Relaxed structures: In0.625Ga0.375As/In0.6875Al0.3125As on InP(001)

Each layer is strained to the substrate's lattice, and an alloy is one quasirandom cell.

A superlattice of the two layers (Al6As48Ga7In35), relaxed in r2SCAN:
96
Lattice="8.3226 0 0 0 8.3226 0 0 0 35.9618" pbc="T T T"
In 0.017 4.155 0.718
Ga 4.149 4.156 0.727
In 0.016 0.004 0.781
In 4.145 0.005 0.789
As 6.139 4.159 2.148
As 2.189 4.156 2.199
As 6.245 0.001 2.308
As 2.078 0.003 2.36
In 2.123 2.129 3.85
In 6.204 2.13 3.785
In 2.123 6.192 3.842
In 6.204 6.192 3.782
As 8.296 2.192 5.325
As 8.297 6.131 5.321
As 4.195 2.081 5.441
As 4.194 6.241 5.437
Ga 4.196 4.162 6.768
Ga 8.276 4.162 6.755
Ga 4.207 8.322 6.787
In 8.277 8.322 6.764
As 2.073 4.162 8.012
As 2.183 0 8.133
As 6.236 4.162 8.186
As 6.138 0 8.308
In 2.112 2.126 9.616
Ga 6.203 2.125 9.614
In 2.113 6.196 9.616
Ga 6.203 6.198 9.614
As 8.219 2.099 10.999
As 8.219 6.224 10.998
As 4.26 2.201 11.111
As 4.261 6.122 11.11
In 4.206 8.322 12.529
In 8.274 8.322 12.528
Ga 4.216 4.162 12.583
In 8.285 4.162 12.593
As 2.197 4.163 13.992
As 2.08 8.32 14.018
As 6.136 4.162 14.096
As 6.24 8.322 14.124
In 2.124 2.077 15.577
In 2.124 6.245 15.585
In 6.202 2.078 15.66
In 6.202 6.244 15.664
As 0.026 2.087 17.116
As 0.024 6.235 17.126
As 4.135 1.973 17.239
As 4.138 6.349 17.249
In 0.017 0.003 18.688
Al 4.147 0.004 18.694
In 0.018 4.156 18.673
In 4.144 4.157 18.669
As 6.134 0.016 20.129
As 2.192 0.005 20.171
As 6.241 4.146 20.187
As 2.083 4.158 20.234
In 6.207 6.248 21.695
In 2.121 2.073 21.773
In 6.205 2.075 21.75
In 2.123 6.25 21.761
As 8.3 6.253 23.225
As 8.317 2.073 23.271
As 4.195 6.14 23.342
As 4.17 2.183 23.389
Al 4.185 4.182 24.811
In 8.295 4.182 24.809
In 4.19 8.304 24.797
In 8.292 8.304 24.803
As 2.188 4.266 26.234
As 6.13 4.163 26.332
As 2.081 8.221 26.299
As 6.239 0.001 26.4
In 2.119 2.09 27.699
Al 6.209 2.085 27.703
Al 2.114 6.238 27.696
Al 6.211 6.24 27.7
As 0.002 6.227 28.976
As 8.223 2.093 29.071
As 4.164 6.339 29.089
As 4.268 1.985 29.186
In 4.184 4.187 30.592
In 8.301 4.187 30.595
Al 4.183 8.299 30.59
In 8.303 8.296 30.59
As 2.192 8.317 32.02
As 2.082 4.162 32.105
As 6.13 8.296 32.072
As 6.242 4.182 32.162
In 2.121 2.062 33.627
In 2.122 6.256 33.634
In 6.205 2.061 33.653
In 6.205 6.258 33.7
As 0.012 2.05 35.145
As 0.023 6.271 35.164
As 4.152 2.158 35.264
As 4.141 6.163 35.284
